Relaxed point defects in TeSb2Ba4 (Pbam)

Each is one defect in a periodic cell, named by the atoms that it adds and removes. Nearby atoms may have rearranged, and its site needn't be the most stable one. Unless it was free, the lattice is the bulk crystal's, which may come from another functional.

One Te vacancy (Ba48Sb24Te11), relaxed in r2SCAN+rVV10:
83
Lattice="-8.7678 13.7881 0 0 27.5761 0 17.5356 -13.7881 -15.8012" pbc="T T T"
Sb 12.394 -2.555 -13.189
Ba 10.979 0.686 -13.192
Sb 13.9 2.603 -13.16
Sb 9.505 4.224 -13.19
Ba 6.607 6.182 -13.227
Ba 10.915 7.482 -13.161
Sb 8.027 9.443 -13.173
Sb 12.404 11.185 -13.16
Ba 6.537 13.174 -13.168
Ba 10.999 14.402 -13.168
Sb 13.909 16.343 -13.189
Sb 9.509 18.134 -13.173
Ba 6.62 20.094 -13.161
Ba 10.929 21.394 -13.227
Sb 8.03 23.352 -13.19
Ba 6.556 26.89 -13.192
Te 8.768 0 -10.557
Te 4.384 6.894 -10.585
Ba 5.722 9.97 -10.555
Ba 3.046 31.395 -10.555
Ba 10.109 -3.067 -10.532
Ba 7.427 3.067 -10.532
Ba 10.095 10.696 -10.532
Te 8.768 13.788 -10.532
Ba 7.441 16.88 -10.532
Ba 3.055 17.594 -10.525
Te 4.384 20.682 -10.524
Ba 5.713 23.77 -10.525
Sb 8.034 -4.304 -7.904
Ba 6.547 -0.629 -7.91
Sb 5.114 2.596 -7.906
Ba 6.598 6.265 -7.929
Ba 2.169 7.523 -7.929
Sb 8.034 9.484 -7.897
Sb 3.654 11.192 -7.906
Ba 6.547 13.159 -7.891
Ba 2.221 14.418 -7.91
Sb 5.114 16.384 -7.895
Sb 0.734 18.092 -7.904
Ba 6.598 20.053 -7.872
Ba 2.169 21.311 -7.872
Sb 3.654 24.98 -7.895
Ba 2.221 28.206 -7.891
Sb 0.734 31.88 -7.897
Ba 3.055 3.806 -5.276
Te 4.384 6.894 -5.278
Ba 5.713 9.982 -5.276
Ba 1.327 10.696 -5.27
Te 0 13.788 -5.269
Ba -1.327 16.88 -5.27
Ba 1.341 24.509 -5.269
Ba -1.341 30.643 -5.269
Ba 5.722 -3.818 -5.247
Ba 3.046 17.607 -5.247
Te 4.384 20.682 -5.216
Te 0 27.576 -5.244
Ba 2.211 0.686 -2.609
Sb 0.737 4.224 -2.611
Ba -2.161 6.182 -2.575
Ba 2.147 7.482 -2.64
Sb -0.741 9.443 -2.628
Sb -5.141 11.233 -2.612
Ba -2.231 13.174 -2.633
Ba 2.231 14.402 -2.633
Sb -3.636 16.391 -2.642
Sb 0.741 18.134 -2.628
Ba -2.147 20.094 -2.64
Ba 2.161 21.394 -2.575
Sb -0.737 23.352 -2.611
Sb -5.132 24.973 -2.642
Ba -2.211 26.89 -2.609
Sb -3.627 30.131 -2.612
Ba -1.236 2.782 0
Te -4.384 6.894 0
Ba -3.071 9.974 0
Te 0 13.788 0
Ba -1.317 16.887 0
Ba -5.68 17.59 0
Te -4.384 20.682 0
Ba -3.088 23.774 0
Ba -7.451 24.478 0
Ba -5.697 31.39 0
Ba -7.531 38.582 0
